Relaxed structures from a DFT study of Ni on Ru's site at the top of the slip by 1/3[1-100] on (0001) in Ru (P63/mmc)

They can include metastable forms and reference structures, such as a clean host or a free molecule. Learned potentials proposed many of the starting structures, and made any amorphous part.

A guest at one site (NiRu119), relaxed in r2SCAN with the slip held:
120
Lattice="8.1128 -4.6839 0 0 9.3679 0 0 0.8743 21.4274" pbc="T T T"
Ru 5.408 -1.562 0.997
Ru 1.352 0.78 0.998
Ru 4.056 0.78 0.998
Ru 6.762 0.78 0.997
Ru 0 3.123 1.005
Ru 2.704 3.122 0.992
Ru 5.409 3.123 1.005
Ru 1.352 5.465 0.999
Ru 4.057 5.465 0.999
Ru 6.76 5.464 0.997
Ru 0.001 7.806 0.997
Ru 2.704 7.807 1.003
Ru 4.057 -0.777 3.146
Ru 6.761 -0.783 3.148
Ru 0.003 1.559 3.139
Ru 2.704 1.562 3.146
Ru 5.405 1.559 3.139
Ru 1.357 3.903 3.142
Ru 4.052 3.903 3.142
Ru 6.76 3.901 3.148
Ru 0 6.246 3.145
Ru 2.704 6.247 3.146
Ru 5.408 6.246 3.145
Ru 1.352 8.59 3.146
Ru 5.408 -1.561 5.26
Ru 1.363 0.791 5.27
Ru 4.045 0.791 5.27
Ru 6.761 0.778 5.257
Ru 0.007 3.119 5.266
Ru 2.704 3.11 5.256
Ru 5.402 3.119 5.266
Ru 1.353 5.464 5.262
Ru 4.055 5.464 5.262
Ru 6.76 5.462 5.257
Ru 0.001 7.807 5.26
Ru 2.704 7.812 5.268
Ru 8.1 -3.122 7.362
Ru 4.06 -0.769 7.378
Ru 6.761 -0.783 7.364
Ni 2.704 1.544 7.358
Ru 5.422 1.562 7.362
Ru 8.112 1.557 7.352
Ru 1.356 3.906 7.374
Ru 4.053 3.906 7.374
Ru 6.76 3.901 7.364
Ru 2.704 6.247 7.365
Ru 5.409 6.241 7.352
Ru 1.349 8.599 7.378
Ru 1.382 1.66 9.624
Ru 4.027 1.66 9.624
Ru 6.733 -3.028 9.667
Ru 2.704 -0.701 9.656
Ru 5.413 -0.683 9.67
Ru 6.789 1.656 9.667
Ru 0.002 3.992 9.663
Ru 2.704 3.997 9.661
Ru 5.406 3.992 9.663
Ru 8.108 4.001 9.67
Ru 1.326 6.341 9.666
Ru 4.082 6.341 9.666
Ru 0.008 2.429 11.749
Ru 5.4 2.429 11.749
Ru 5.411 -2.247 11.771
Ru 1.356 0.098 11.761
Ru 4.053 0.098 11.761
Ru 6.763 0.093 11.77
Ru 2.704 2.436 11.758
Ru 8.111 2.437 11.771
Ru 1.352 4.778 11.769
Ru 4.056 4.778 11.769
Ru 6.759 4.777 11.77
Ru 2.704 7.121 11.76
Ru 6.763 -3.028 13.885
Ru 2.704 -0.687 13.884
Ru 5.407 -0.685 13.883
Ru 1.354 1.655 13.883
Ru 4.054 1.655 13.883
Ru 6.758 1.656 13.885
Ru 0.001 3.995 13.882
Ru 2.704 3.994 13.883
Ru 5.408 3.995 13.882
Ru 1.353 6.34 13.886
Ru 4.055 6.34 13.886
Ru 0.002 8.683 13.883
Ru 5.409 -2.248 16.031
Ru 1.352 0.094 16.033
Ru 4.056 0.094 16.033
Ru 6.761 0.093 16.032
Ru 0 2.436 16.03
Ru 2.704 2.436 16.036
Ru 5.408 2.436 16.03
Ru 1.352 4.777 16.032
Ru 4.057 4.777 16.032
Ru 6.76 4.777 16.032
Ru 0 7.12 16.031
Ru 2.704 7.12 16.031
Ru 6.761 -3.029 18.166
Ru 2.704 -0.687 18.168
Ru 5.408 -0.687 18.165
Ru 1.352 1.655 18.165
Ru 4.056 1.655 18.165
Ru 6.761 1.655 18.166
Ru 0 3.997 18.167
Ru 2.704 3.998 18.16
Ru 5.409 3.997 18.167
Ru 1.351 6.339 18.166
Ru 4.058 6.339 18.166
Ru 0 8.681 18.165
Ru 5.409 -2.248 20.29
Ru 1.352 0.093 20.291
Ru 4.056 0.094 20.291
Ru 6.762 0.093 20.292
Ru 0.001 2.436 20.287
Ru 2.704 2.437 20.298
Ru 5.407 2.436 20.287
Ru 1.352 4.777 20.289
Ru 4.056 4.777 20.289
Ru 6.76 4.777 20.292
Ru 0 7.12 20.29
Ru 2.704 7.12 20.289

A guest at one site (NiRu119), relaxed in r2SCAN with the slip held:
120
Lattice="8.1128 -4.6839 0 0 9.3679 0 0 0.8743 21.4274" pbc="T T T"
Ru 5.407 -1.561 1.003
Ru 8.111 -1.563 1
Ru 1.352 0.782 1.004
Ru 4.057 0.784 0.996
Ru 6.76 0.781 0.998
Ru 2.707 3.121 1
Ru 5.41 3.123 1.003
Ru 1.352 5.463 1.002
Ru 4.057 5.465 0.998
Ru 6.76 5.468 0.996
Ru 0.002 7.805 0.997
Ru 2.702 7.805 0.997
Ru 4.053 -0.782 3.145
Ru 6.76 -0.777 3.143
Ru 0.015 1.554 3.131
Ru 2.69 1.554 3.131
Ru 5.41 1.561 3.144
Ru 1.352 3.902 3.147
Ru 4.057 3.907 3.143
Ru 6.764 3.902 3.145
Ru 0 6.244 3.143
Ru 2.704 6.244 3.143
Ru 5.407 6.245 3.144
Ru 1.352 8.603 3.126
Ni 1.352 0.795 5.249
Ru 5.41 -1.563 5.258
Ru 4.041 0.776 5.255
Ru 6.763 0.782 5.261
Ru 0.005 3.112 5.262
Ru 2.699 3.112 5.262
Ru 5.407 3.121 5.258
Ru 1.352 5.464 5.264
Ru 4.054 5.466 5.261
Ru 6.776 5.46 5.255
Ru 0.008 7.815 5.26
Ru 2.696 7.815 5.26
Ru 1.352 8.646 7.347
Ru 8.111 -3.142 7.361
Ru 4.064 -0.788 7.353
Ru 6.765 -0.782 7.359
Ru 2.706 1.542 7.361
Ru 5.409 1.556 7.358
Ru 1.352 3.899 7.362
Ru 4.052 3.902 7.359
Ru 6.753 3.896 7.353
Ru 5.408 6.24 7.358
Ru 0.002 6.251 7.368
Ru 2.702 6.251 7.368
Ru 6.777 -3.026 9.643
Ru 4.04 1.658 9.643
Ru 2.703 -0.695 9.658
Ru 5.409 -0.684 9.661
Ru 1.352 1.66 9.668
Ru 6.757 1.654 9.665
Ru -0.001 4 9.67
Ru 2.705 4 9.67
Ru 5.408 4 9.661
Ru 1.352 6.335 9.666
Ru 4.06 6.338 9.665
Ru 0.002 8.673 9.658
Ru 5.41 -2.248 11.768
Ru 1.352 0.092 11.764
Ru 4.055 0.096 11.76
Ru 6.759 0.093 11.767
Ru 0 2.436 11.768
Ru 2.705 2.436 11.768
Ru 5.408 2.436 11.768
Ru 1.352 4.778 11.77
Ru 4.058 4.777 11.767
Ru 6.762 4.779 11.76
Ru -0.001 7.119 11.768
Ru 2.705 7.119 11.768
Ru 6.76 -3.029 13.885
Ru 2.704 -0.686 13.886
Ru 5.406 -0.686 13.886
Ru 1.352 1.653 13.892
Ru 4.057 1.655 13.885
Ru 6.759 1.655 13.886
Ru 0 3.997 13.887
Ru 2.704 3.997 13.887
Ru 5.411 3.998 13.886
Ru 1.352 6.339 13.888
Ru 4.058 6.339 13.886
Ru 0 8.682 13.886
Ru 5.409 -2.249 16.034
Ru 1.352 0.092 16.031
Ru 4.057 0.093 16.034
Ru 6.76 0.094 16.032
Ru -0.001 2.436 16.032
Ru 2.705 2.436 16.032
Ru 5.408 2.435 16.034
Ru 1.352 4.778 16.035
Ru 4.057 4.778 16.032
Ru 6.76 4.777 16.034
Ru -0.001 7.12 16.035
Ru 2.705 7.12 16.035
Ru 6.762 -3.029 18.163
Ru 2.703 -0.687 18.165
Ru 5.408 -0.686 18.17
Ru 1.352 1.655 18.171
Ru 4.055 1.655 18.163
Ru 6.76 1.655 18.169
Ru 0 3.996 18.164
Ru 2.705 3.996 18.164
Ru 5.409 3.998 18.17
Ru 1.352 6.338 18.168
Ru 4.057 6.339 18.169
Ru 0.001 8.681 18.165
Ru 5.409 -2.249 20.292
Ru 1.352 0.093 20.291
Ru 4.055 0.094 20.297
Ru 6.762 0.094 20.291
Ru 0 2.437 20.291
Ru 2.704 2.437 20.291
Ru 5.408 2.435 20.292
Ru 1.352 4.776 20.299
Ru 4.055 4.778 20.291
Ru 6.762 4.778 20.297
Ru 0 7.12 20.291
Ru 2.705 7.12 20.291

A guest at one site (NiRu119), relaxed in r2SCAN with the slip held:
120
Lattice="8.1128 -4.6839 0 0 9.3679 0 0 0.8743 21.4274" pbc="T T T"
Ru 5.41 -1.563 0.998
Ru 1.367 0.789 0.992
Ru 4.041 0.789 0.992
Ru 6.763 0.78 0.997
Ru 0.001 3.121 1
Ru 2.704 3.105 0.999
Ru 5.408 3.121 1
Ru 8.111 3.121 0.998
Ru 1.352 5.467 0.997
Ru 4.057 5.467 0.997
Ru 6.758 5.464 0.997
Ru 2.704 7.809 0.999
Ru 4.052 -0.774 3.14
Ru 6.761 -0.781 3.14
Ru 0.007 1.562 3.139
Ni 2.704 1.558 3.133
Ru 5.402 1.562 3.139
Ru 1.355 3.897 3.139
Ru 4.053 3.897 3.139
Ru 6.761 3.903 3.14
Ru 0 6.245 3.139
Ru 2.704 6.246 3.138
Ru 5.409 6.245 3.139
Ru 1.356 8.594 3.14
Ru 5.411 -1.565 5.256
Ru 1.371 0.793 5.255
Ru 4.037 0.793 5.255
Ru 6.763 0.779 5.255
Ru 0.002 3.121 5.253
Ru 2.704 3.1 5.259
Ru 5.407 3.121 5.253
Ru 8.11 3.119 5.256
Ru 1.353 5.469 5.254
Ru 4.056 5.469 5.254
Ru 6.759 5.463 5.255
Ru 2.704 7.809 5.252
Ru 4.064 -0.774 7.355
Ru 6.759 -0.783 7.355
Ru 0.003 1.556 7.356
Ru 2.704 1.56 7.366
Ru 5.406 1.556 7.356
Ru 1.359 3.906 7.353
Ru 4.049 3.906 7.353
Ru 6.762 3.901 7.355
Ru 0 6.242 7.36
Ru 2.704 6.248 7.357
Ru 5.409 6.242 7.36
Ru 1.344 8.594 7.355
Ru 6.76 -3.026 9.666
Ru 2.704 -0.69 9.657
Ru 5.41 -0.684 9.661
Ru 1.352 1.655 9.667
Ru 4.056 1.655 9.667
Ru 6.761 1.658 9.666
Ru 0.001 3.993 9.663
Ru 2.704 3.995 9.659
Ru 5.408 3.993 9.663
Ru 8.112 4 9.661
Ru 1.35 6.34 9.663
Ru 4.058 6.34 9.663
Ru 5.409 -2.247 11.768
Ru 1.353 0.093 11.768
Ru 4.056 0.093 11.768
Ru 6.761 0.094 11.768
Ru 0 2.435 11.77
Ru 2.704 2.437 11.772
Ru 5.408 2.435 11.77
Ru 1.352 4.777 11.766
Ru 4.056 4.777 11.766
Ru 6.76 4.778 11.768
Ru 0 7.121 11.768
Ru 2.704 7.12 11.768
Ru 6.76 -3.029 13.889
Ru 2.704 -0.687 13.888
Ru 5.409 -0.687 13.888
Ru 1.351 1.654 13.887
Ru 4.057 1.654 13.887
Ru 6.761 1.655 13.889
Ru 0 3.998 13.888
Ru 2.704 3.999 13.885
Ru 5.408 3.998 13.888
Ru 1.352 6.338 13.888
Ru 4.056 6.338 13.888
Ru 0 8.681 13.888
Ru 5.409 -2.248 16.035
Ru 1.352 0.094 16.033
Ru 4.057 0.094 16.033
Ru 6.762 0.093 16.037
Ru 0.001 2.435 16.033
Ru 2.704 2.435 16.038
Ru 5.408 2.435 16.033
Ru 1.353 4.778 16.033
Ru 4.055 4.778 16.033
Ru 6.76 4.777 16.037
Ru 0 7.119 16.035
Ru 2.704 7.12 16.036
Ru 6.761 -3.028 18.169
Ru 2.704 -0.686 18.172
Ru 5.408 -0.687 18.169
Ru 1.352 1.654 18.167
Ru 4.057 1.654 18.167
Ru 6.76 1.656 18.169
Ru 0.001 3.997 18.172
Ru 2.704 3.997 18.166
Ru 5.408 3.997 18.172
Ru 1.352 6.338 18.169
Ru 4.056 6.338 18.169
Ru 0 8.681 18.169
Ru 5.408 -2.248 20.291
Ru 1.35 0.096 20.294
Ru 4.058 0.096 20.294
Ru 6.761 0.093 20.296
Ru 0.002 2.433 20.294
Ru 2.704 2.437 20.293
Ru 5.406 2.433 20.294
Ru 1.356 4.777 20.294
Ru 4.053 4.777 20.294
Ru 6.76 4.777 20.296
Ru 0 7.12 20.291
Ru 2.704 7.121 20.296

A guest at one site (NiRu119), relaxed in r2SCAN with the slip held:
120
Lattice="8.1128 -4.6839 0 0 9.3679 0 0 0.8743 21.4274" pbc="T T T"
Ru 5.408 -1.561 0.994
Ni 1.352 0.78 0.996
Ru 4.049 0.78 0.994
Ru 6.761 0.781 0.994
Ru 0.005 3.117 0.993
Ru 2.699 3.117 0.993
Ru 5.409 3.123 0.994
Ru 1.352 5.464 0.995
Ru 4.057 5.465 0.994
Ru 6.768 5.464 0.994
Ru 0.003 7.813 0.994
Ru 2.701 7.813 0.994
Ru 4.053 -0.778 3.135
Ru 6.758 -0.78 3.136
Ru 0.016 1.554 3.141
Ru 2.688 1.554 3.141
Ru 5.41 1.562 3.136
Ru 1.352 3.9 3.136
Ru 4.059 3.904 3.136
Ru 6.765 3.906 3.135
Ru 0 6.243 3.137
Ru 2.705 6.243 3.137
Ru 5.407 6.246 3.136
Ru 1.352 8.602 3.139
Ru 1.352 5.464 5.25
Ru 5.407 -1.56 5.25
Ru 8.111 -1.563 5.252
Ru 1.352 0.78 5.256
Ru 4.053 0.783 5.254
Ru 6.76 0.78 5.254
Ru 2.706 3.121 5.252
Ru 5.41 3.124 5.25
Ru 4.057 5.464 5.254
Ru 6.764 5.467 5.254
Ru 0.003 7.806 5.255
Ru 2.701 7.806 5.255
Ru 1.352 3.9 7.35
Ru 8.111 -3.119 7.362
Ru 4.053 -0.779 7.354
Ru 6.76 -0.782 7.358
Ru 2.706 1.565 7.362
Ru 5.41 1.56 7.356
Ru 4.057 3.902 7.358
Ru 6.764 3.905 7.354
Ru 0.001 6.242 7.36
Ru 2.703 6.242 7.36
Ru 5.408 6.244 7.356
Ru 1.352 8.59 7.363
Ru 6.76 -3.03 9.664
Ru 2.704 -0.687 9.667
Ru 5.409 -0.687 9.663
Ru 1.352 1.651 9.669
Ru 4.057 1.654 9.664
Ru 6.761 1.657 9.665
Ru 0 3.997 9.663
Ru 2.704 3.997 9.663
Ru 5.408 3.997 9.663
Ru 1.352 6.341 9.664
Ru 4.056 6.341 9.665
Ru 0 8.681 9.667
Ru 5.409 -2.248 11.77
Ru 1.352 0.093 11.769
Ru 4.057 0.093 11.77
Ru 6.761 0.094 11.769
Ru 0 2.437 11.767
Ru 2.705 2.437 11.767
Ru 5.408 2.436 11.77
Ru 1.352 4.778 11.769
Ru 4.056 4.778 11.769
Ru 6.76 4.777 11.77
Ru 0 7.119 11.771
Ru 2.705 7.119 11.771
Ru 6.762 -3.029 13.887
Ru 2.704 -0.687 13.888
Ru 5.408 -0.686 13.89
Ru 1.352 1.656 13.895
Ru 4.055 1.655 13.887
Ru 6.761 1.655 13.89
Ru 0.001 3.997 13.887
Ru 2.703 3.997 13.887
Ru 5.41 3.998 13.89
Ru 1.352 6.338 13.889
Ru 4.056 6.339 13.89
Ru 0 8.681 13.888
Ru 5.409 -2.249 16.036
Ru 1.352 0.093 16.034
Ru 4.056 0.095 16.042
Ru 6.761 0.094 16.036
Ru 0 2.436 16.035
Ru 2.704 2.436 16.035
Ru 5.408 2.435 16.036
Ru 1.352 4.778 16.041
Ru 4.056 4.778 16.036
Ru 6.761 4.778 16.042
Ru 0 7.119 16.037
Ru 2.704 7.119 16.037
Ru 6.763 -3.027 18.169
Ru 2.702 -0.687 18.17
Ru 5.407 -0.686 18.174
Ru 8.112 -0.69 18.169
Ru 1.352 1.655 18.171
Ru 4.054 1.657 18.169
Ru 6.761 1.655 18.17
Ru 2.706 3.994 18.169
Ru 5.41 3.998 18.174
Ru 1.352 6.339 18.173
Ru 4.056 6.339 18.17
Ru 0.003 8.681 18.17
Ru 5.407 -2.248 20.291
Ru 1.352 0.11 20.288
Ru 4.052 0.095 20.295
Ru 6.759 0.095 20.291
Ru 0.015 2.428 20.289
Ru 2.689 2.428 20.289
Ru 5.41 2.436 20.291
Ru 1.352 4.774 20.293
Ru 4.058 4.778 20.291
Ru 6.765 4.779 20.295
Ru 0 7.117 20.291
Ru 2.704 7.117 20.291

A guest at one site (NiRu119), relaxed in r2SCAN with the slip held:
120
Lattice="8.1128 -4.6839 0 0 9.3679 0 0 0.8743 21.4274" pbc="T T T"
Ru 5.407 -1.56 0.986
Ru 8.11 -1.564 0.99
Ru 1.352 0.78 0.989
Ru 4.055 0.784 0.991
Ru 6.76 0.78 0.99
Ru 2.707 3.12 0.99
Ru 5.41 3.124 0.986
Ru 1.352 5.464 0.986
Ru 4.057 5.464 0.99
Ru 6.762 5.468 0.991
Ru 0.003 7.806 0.99
Ru 2.701 7.806 0.99
Ru 4.055 -0.781 3.132
Ru 6.761 -0.78 3.136
Ru 0 1.561 3.137
Ru 2.704 1.561 3.137
Ru 5.408 1.56 3.138
Ru 1.352 3.903 3.131
Ru 4.056 3.904 3.136
Ru 6.762 3.903 3.132
Ru 0 6.246 3.137
Ru 2.704 6.246 3.137
Ru 5.409 6.244 3.138
Ru 1.352 8.587 3.139
Ru 5.408 -1.56 5.255
Ru 8.111 -1.562 5.256
Ru 1.352 0.782 5.254
Ru 4.055 0.779 5.259
Ru 6.761 0.782 5.255
Ru 2.706 3.122 5.256
Ru 5.41 3.124 5.255
Ru 1.352 5.463 5.256
Ru 4.056 5.466 5.255
Ru 6.762 5.463 5.259
Ru 0.002 7.807 5.261
Ru 2.702 7.807 5.261
Ru 8.105 -3.118 7.363
Ru 4.057 -0.784 7.361
Ru 6.761 -0.779 7.36
Ru 2.712 1.565 7.363
Ru 5.404 1.561 7.361
Ru 1.352 3.9 7.357
Ru 4.056 3.905 7.36
Ru 6.76 3.9 7.361
Ru 0.004 6.242 7.363
Ru 2.701 6.242 7.363
Ru 5.413 6.245 7.361
Ru 1.352 8.593 7.368
Ru 6.761 -3.028 9.665
Ru 2.706 -0.688 9.667
Ru 5.406 -0.684 9.67
Ru 1.352 1.647 9.666
Ru 4.057 1.656 9.665
Ru 6.761 1.655 9.669
Ru 0.002 3.997 9.663
Ru 2.703 3.997 9.663
Ru 5.411 4 9.67
Ru 8.111 3.996 9.667
Ru 1.352 6.342 9.67
Ru 4.057 6.339 9.669
Ru 5.409 -2.249 11.773
Ru 1.352 0.091 11.773
Ru 4.057 0.095 11.776
Ru 6.762 0.093 11.772
Ru 0.001 2.436 11.77
Ru 2.703 2.436 11.77
Ru 5.408 2.435 11.773
Ru 1.352 4.779 11.775
Ru 4.055 4.777 11.772
Ru 6.761 4.779 11.776
Ru -0.001 7.12 11.774
Ru 2.705 7.12 11.774
Ru 6.763 -3.026 13.891
Ru 2.702 -0.687 13.894
Ru 5.408 -0.686 13.896
Ru 8.111 -0.689 13.891
Ru 1.352 1.654 13.892
Ru 4.055 1.658 13.891
Ru 6.76 1.654 13.89
Ru 2.706 3.995 13.891
Ru 5.409 3.998 13.896
Ru 1.352 6.338 13.896
Ru 4.057 6.338 13.89
Ru 0.002 8.68 13.894
Ru 5.407 -2.249 16.037
Ru 1.352 0.11 16.031
Ru 4.055 0.095 16.039
Ru 6.76 0.095 16.037
Ru 0.014 2.427 16.03
Ru 2.69 2.427 16.03
Ru 5.41 2.435 16.037
Ru 8.112 2.434 16.037
Ru 1.352 4.776 16.038
Ru 4.057 4.779 16.037
Ru 6.762 4.779 16.039
Ru 2.705 7.118 16.037
Ru 6.771 -3.029 18.166
Ru 2.699 -0.677 18.166
Ru 5.409 -0.687 18.166
Ni 1.352 1.654 18.163
Ru 4.046 1.655 18.166
Ru 6.76 1.655 18.165
Ru 0.006 3.988 18.165
Ru 2.698 3.988 18.165
Ru 5.408 3.997 18.166
Ru 1.352 6.339 18.166
Ru 4.057 6.339 18.165
Ru 0.005 8.691 18.166
Ru 5.406 -2.248 20.286
Ru 1.352 0.112 20.292
Ru 4.054 0.095 20.283
Ru 6.76 0.096 20.286
Ru 0.016 2.427 20.292
Ru 2.688 2.427 20.292
Ru 5.411 2.436 20.286
Ru 8.112 2.433 20.286
Ru 1.352 4.775 20.283
Ru 4.057 4.78 20.286
Ru 6.763 4.779 20.283
Ru 2.706 7.117 20.286
